Relaxed crystal structures

LiBiW2O8 (P2/c), relaxed in r2SCAN:
{"group": "P2/c", "cell": {"a": 4.977, "b": 6.103, "c": 11.052, "beta": 114.49}, "sites": [["Li", "2e", 0, 0.2654, 0.25], ["Bi", "2f", 0.5, 0.8263, 0.25], ["W", "4g", 0.2681, 0.3275, 0.0189], ["O", "4g", 0.1519, 0.3976, 0.5955], ["O", "4g", 0.2225, 0.1487, 0.1364], ["O", "4g", 0.2751, 0.1404, 0.8956], ["O", "4g", 0.3455, 0.4115, 0.3909]]}

Ba2ScWO6 (Fm-3m), relaxed in r2SCAN:
{"group": "Fm-3m", "cell": {"a": 8.183}, "sites": [["Ba", "8c", 0.25, 0.25, 0.25], ["Sc", "4b", 0.5, 0.5, 0.5], ["W", "4a", 0, 0, 0], ["O", "24e", 0.2404, 0, 0]]}

K2TaWO6 (Fm-3m), relaxed in r2SCAN:
{"group": "Fm-3m", "cell": {"a": 7.912}, "sites": [["K", "8c", 0.25, 0.25, 0.25], ["Ta", "4b", 0.5, 0.5, 0.5], ["W", "4a", 0, 0, 0], ["O", "24e", 0.2467, 0, 0]]}

K3BaTa2W2O12 (Pn-3m), relaxed in r2SCAN:
{"group": "Pn-3m", "origin": 1, "cell": {"a": 7.973}, "sites": [["Ba", "2a", 0, 0, 0], ["K", "6d", 0, 0.5, 0.5], ["W", "4b", 0.25, 0.25, 0.25], ["Ta", "4c", 0.75, 0.75, 0.75], ["O", "24k", 0.249, 0.249, 0.0025]]}

K3W5O15 (P4/mbm), relaxed in r2SCAN:
{"group": "P4/mbm", "cell": {"a": 12.35, "c": 3.849}, "sites": [["K", "2a", 0, 0, 0], ["K", "4g", 0.1713, 0.6713, 0], ["W", "2c", 0, 0.5, 0.5], ["W", "8j", 0.0758, 0.2098, 0.5], ["O", "2d", 0, 0.5, 0], ["O", "8i", 0.0765, 0.2079, 0], ["O", "4h", 0.2899, 0.7899, 0.5], ["O", "8j", 0.3455, 0.0013, 0.5], ["O", "8j", 0.1433, 0.0685, 0.5]]}

RbKW2O6 (Fm-3m), relaxed in r2SCAN:
{"group": "Fm-3m", "cell": {"a": 7.892}, "sites": [["K", "4a", 0, 0, 0], ["Rb", "4b", 0.5, 0.5, 0.5], ["W", "8c", 0.25, 0.25, 0.25], ["O", "24d", 0, 0.25, 0.25]]}

K7BaW8O24 (Pm-3m), relaxed in r2SCAN:
{"group": "Pm-3m", "cell": {"a": 7.878}, "sites": [["Ba", "1a", 0, 0, 0], ["K", "1b", 0.5, 0.5, 0.5], ["K", "3c", 0, 0.5, 0.5], ["K", "3d", 0.5, 0, 0], ["W", "8g", 0.2519, 0.2519, 0.2519], ["O", "12i", 0, 0.2502, 0.2502], ["O", "12j", 0.5, 0.2509, 0.2509]]}
